Relaxed surfaces of Mn2GaC (P63/mmc)

Miller indices refer to the conventional cell with roughly a = 2.9 Å, c = 24.8 Å. A slab's termination, or an adsorbate's site, needn't be the most stable one. Unless it was free, the lattice is the bulk crystal's, which may come from another functional.

A (10-10) slab (20 C, 20 Ga and 40 Mn atoms), relaxed in r2SCAN with the first 48 atoms held:
80
Lattice="2.8762 0 0 0 25.2349 0 0 0 30.8858" pbc="T T F"
C 0 3.157 12.122
C 0 9.46 12.122
Mn 0 14.71 12.122
Ga 0 18.926 12.122
Mn 0 23.143 12.122
Ga 1.438 0 12.952
Mn 1.438 4.243 12.952
Mn 1.438 8.374 12.952
Ga 1.438 12.617 12.952
Mn 1.438 16.861 12.952
Mn 1.438 20.992 12.952
Mn 0 2.092 13.782
Ga 0 6.309 13.782
Mn 0 10.525 13.782
C 0 15.775 13.782
C 0 22.078 13.782
C 1.438 3.157 14.613
C 1.438 9.46 14.613
Mn 1.438 14.71 14.613
Ga 1.438 18.926 14.613
Mn 1.438 23.143 14.613
Ga 0 0 15.443
Mn 0 4.243 15.443
Mn 0 8.374 15.443
Ga 0 12.617 15.443
Mn 0 16.861 15.443
Mn 0 20.992 15.443
Mn 1.438 2.092 16.273
Ga 1.438 6.309 16.273
Mn 1.438 10.525 16.273
C 1.438 15.775 16.273
C 1.438 22.078 16.273
C 0 3.157 17.104
C 0 9.46 17.104
Mn 0 14.71 17.104
Ga 0 18.926 17.104
Mn 0 23.143 17.104
Ga 1.438 0 17.934
Mn 1.438 4.243 17.934
Mn 1.438 8.374 17.934
Ga 1.438 12.617 17.934
Mn 1.438 16.861 17.934
Mn 1.438 20.992 17.934
Mn 0 2.092 18.764
Ga 0 6.309 18.764
Mn 0 10.525 18.764
C 0 15.775 18.764
C 0 22.078 18.764
Ga 0 18.926 7.206
Mn 1.438 16.813 7.982
Mn 1.438 21.041 7.98
C 0 15.673 8.677
C 0 22.18 8.677
Mn 1.438 14.712 9.599
Mn 1.438 23.141 9.6
Ga 1.438 18.926 9.669
Ga 0 0.07 10.374
Ga 0 12.548 10.374
Mn 0 16.847 10.452
Mn 0 21.006 10.451
Mn 1.438 2.112 11.323
Mn 1.438 10.506 11.323
C 1.438 15.76 11.281
C 1.438 22.093 11.281
C 1.438 3.142 19.605
C 1.438 9.475 19.605
Mn 1.438 14.729 19.563
Mn 1.438 23.123 19.563
Mn 0 4.229 20.434
Mn 0 8.389 20.435
Ga 0 12.687 20.511
Ga 0 25.165 20.512
Ga 1.438 6.309 21.217
Mn 1.438 2.095 21.286
Mn 1.438 10.523 21.286
C 0 3.056 22.209
C 0 9.563 22.209
Mn 1.438 4.196 22.904
Mn 1.438 8.423 22.905
Ga 0 6.309 23.68

A (10-11) slab (20 C, 20 Ga and 40 Mn atoms, net moment 0.8 μB), relaxed in r2SCAN with the first 45 atoms held:
80
Lattice="2.8762 0 0 1.4381 25.3575 0 0 0 29.5661" pbc="T T F"
Mn 1.438 3.489 11.482
C 1.438 21.4 11.581
Mn 2.876 13.986 11.683
Mn 1.438 7.6 11.887
Mn 2.876 1.267 12.097
Ga 2.876 18.182 12.098
Ga 1.438 11.822 12.304
Ga 2.876 5.463 12.511
Mn 2.876 22.378 12.512
Mn 1.438 16.045 12.721
Mn 2.876 9.659 12.925
C 1.438 2.245 13.028
Mn 1.438 20.156 13.127
C 2.876 14.883 13.441
Ga 1.438 24.379 13.544
C 1.438 8.517 13.647
Mn 2.876 3.244 13.96
C 2.876 21.155 14.06
Mn 1.438 13.742 14.162
Mn 2.876 7.355 14.366
Mn 1.438 1.022 14.575
Ga 1.438 17.937 14.576
Ga 2.876 11.578 14.783
Ga 1.438 5.218 14.99
Mn 1.438 22.133 14.991
Mn 2.876 15.8 15.2
Mn 1.438 9.414 15.404
C 2.876 2 15.506
Mn 2.876 19.912 15.606
C 1.438 14.638 15.919
Ga 2.876 24.134 16.022
C 2.876 8.273 16.125
Mn 1.438 2.999 16.439
C 1.438 20.911 16.539
Mn 2.876 13.497 16.641
Mn 1.438 7.11 16.845
Mn 2.876 0.777 17.054
Ga 2.876 17.693 17.055
Ga 1.438 11.333 17.262
Ga 2.876 4.973 17.468
Mn 2.876 21.889 17.469
Mn 1.438 15.556 17.679
Mn 2.876 9.169 17.883
C 1.438 1.755 17.985
Mn 1.438 19.667 18.085
Ga 2.876 18.633 7.202
Mn 1.438 16.454 7.759
Mn 1.438 20.652 8.185
C 2.876 15.256 8.35
C 2.876 21.715 8.983
Mn 1.438 14.211 9.179
Mn 1.438 1.569 9.672
Ga 2.876 11.973 9.742
Ga 1.438 18.402 9.652
Mn 1.438 22.561 9.992
Mn 2.876 16.265 10.227
C 2.876 2.643 10.447
Mn 1.438 9.825 10.454
Mn 2.876 20.394 10.644
C 1.438 15.109 10.95
Ga 2.876 24.6 10.982
C 2.876 8.654 11.065
Ga 1.438 23.932 18.437
C 2.876 14.501 18.501
C 1.438 8.045 18.614
Mn 2.876 2.759 18.918
Mn 1.438 13.33 19.112
C 2.876 20.49 19.107
Mn 2.876 6.89 19.337
Mn 1.438 0.564 19.617
Ga 2.876 11.178 19.823
Ga 1.438 4.746 19.915
Mn 1.438 21.52 19.921
Mn 1.438 8.939 20.386
C 2.876 1.451 20.577
Ga 2.876 23.565 20.727
C 2.876 7.892 21.213
Mn 1.438 2.502 21.401
Mn 1.438 6.694 21.799
Ga 2.876 4.529 22.37

A (10-12) slab (20 C, 20 Ga and 40 Mn atoms), relaxed in r2SCAN:
80
Lattice="2.8762 0 0 0 25.7219 0 0 0 28.1277" pbc="T T F"
Ga 0 18.129 7.191
Mn 1.438 15.944 7.573
Mn 1.438 0.763 8.103
C 0 14.709 8.068
Mn 1.438 20.043 8.325
Mn 1.438 13.612 8.806
C 0 1.816 8.883
Ga 0 11.375 9.076
C 0 21.012 9.233
Ga 1.438 24.15 9.205
Mn 1.438 9.185 9.51
Ga 1.438 17.706 9.632
Mn 1.438 2.642 9.95
C 0 7.962 9.996
Mn 0 15.539 10.031
Mn 1.438 21.828 10.25
Mn 0 0.405 10.43
Mn 1.438 6.84 10.698
C 1.438 14.33 10.653
Mn 0 19.599 10.782
Ga 0 4.618 10.97
Mn 0 13.144 11.285
C 1.438 1.312 11.423
Ga 1.438 10.954 11.583
Ga 0 23.741 11.61
C 1.438 20.528 11.781
Mn 0 8.742 11.957
Ga 0 17.254 12.077
Mn 0 2.226 12.431
Mn 1.438 15.08 12.509
C 1.438 7.529 12.55
Mn 0 21.396 12.808
Mn 1.438 25.672 12.871
C 0 13.862 13.119
Mn 0 6.306 13.156
Mn 1.438 19.135 13.245
Ga 1.438 4.123 13.525
Mn 1.438 12.659 13.728
C 0 0.851 13.873
Ga 0 10.447 14.064
Ga 1.438 23.308 14.064
C 0 20.044 14.256
Mn 1.438 8.236 14.4
Ga 1.438 16.772 14.603
Mn 1.438 1.76 14.883
C 0 7.033 15.009
Mn 0 14.589 14.972
Mn 1.438 20.945 15.258
Mn 0 25.221 15.321
Mn 1.438 5.815 15.619
C 1.438 13.366 15.578
Mn 0 18.669 15.698
Ga 0 3.641 16.051
Mn 0 12.153 16.171
C 1.438 0.367 16.348
Ga 1.438 9.94 16.545
Ga 0 22.875 16.519
C 1.438 19.583 16.706
Mn 0 7.751 16.843
Ga 0 16.277 17.158
Mn 0 1.295 17.346
Mn 1.438 14.055 17.43
C 1.438 6.565 17.475
Mn 0 20.49 17.699
Mn 1.438 24.789 17.879
Mn 0 5.356 18.097
C 0 12.932 18.132
Mn 1.438 18.252 18.179
Ga 1.438 3.188 18.496
Mn 1.438 11.709 18.618
Ga 1.438 22.467 18.924
C 0 25.606 18.896
Ga 0 9.52 19.052
C 0 19.079 19.246
Mn 1.438 7.282 19.323
Mn 1.438 0.852 19.803
Mn 1.438 20.132 20.025
C 0 6.186 20.06
Mn 1.438 4.951 20.555
Ga 0 2.766 20.937

A (10-13) slab (20 C, 20 Ga and 40 Mn atoms, net moment 0.8 μB), relaxed in r2SCAN with the first 32 atoms held:
80
Lattice="2.8762 0 0 1.4381 26.318 0 0 0 27.6256" pbc="T T F"
Mn 2.876 12.218 11.725
Mn 1.438 21.011 11.731
Mn 2.876 1.239 11.938
Ga 1.438 9.976 11.927
Mn 2.876 18.713 11.917
Mn 2.876 7.734 12.129
Mn 2.876 25.26 12.123
C 1.438 6.478 12.623
Ga 2.876 16.261 12.922
C 1.438 19.519 13.021
Mn 2.876 5.201 13.111
Mn 1.438 14.045 13.132
Ga 2.876 22.782 13.121
C 1.438 26.045 13.222
Ga 1.438 2.984 13.321
C 2.876 12.768 13.62
Mn 1.438 11.511 14.114
Mn 2.876 20.304 14.12
Mn 1.438 0.532 14.326
Ga 2.876 9.269 14.316
Mn 1.438 18.006 14.305
Mn 1.438 7.027 14.518
Mn 1.438 24.552 14.512
C 2.876 5.77 15.011
Ga 1.438 15.554 15.311
C 2.876 18.812 15.41
Mn 1.438 4.493 15.499
Mn 2.876 13.338 15.52
Ga 1.438 22.075 15.51
C 2.876 25.338 15.61
Ga 2.876 2.277 15.709
C 1.438 12.061 16.008
Mn 2.876 20.063 7.157
Mn 1.438 0.221 7.484
Ga 2.876 17.557 8.062
C 1.438 20.964 8.118
Mn 1.438 15.36 8.327
C 2.876 1.199 8.363
Ga 2.876 24.095 8.379
C 2.876 14.085 8.691
Mn 2.876 21.672 9.23
Mn 1.438 12.914 9.307
Ga 2.876 10.627 9.436
Mn 1.438 1.907 9.511
Mn 1.438 19.384 9.514
Mn 1.438 8.402 9.723
Mn 1.438 25.948 9.753
C 2.876 7.14 10.11
Ga 1.438 16.957 10.511
C 2.876 20.229 10.609
Mn 1.438 5.965 10.713
Mn 2.876 14.736 10.729
Ga 1.438 23.453 10.726
C 1.438 0.442 10.836
Ga 2.876 3.74 10.778
C 1.438 13.465 11.214
Mn 2.876 10.801 16.512
Mn 1.438 19.598 16.493
Mn 1.438 26.151 16.713
Ga 1.438 8.551 16.757
Mn 2.876 17.303 16.792
Mn 2.876 6.326 16.895
Mn 2.876 23.884 17.009
C 1.438 5.084 17.411
Ga 2.876 14.868 17.759
Mn 2.876 3.814 17.902
Mn 1.438 12.62 17.912
C 1.438 18.08 17.909
Ga 2.876 21.477 17.852
Ga 1.438 1.605 18.069
C 1.438 24.591 18.105
C 2.876 11.443 18.526
Mn 2.876 19.048 18.8
Mn 1.438 10.174 18.919
Mn 2.876 25.461 19.114
Ga 2.876 7.925 19.211
Mn 1.438 5.632 19.317
C 2.876 4.455 19.935
Mn 1.438 3.17 20.295
Ga 2.876 0.943 20.444
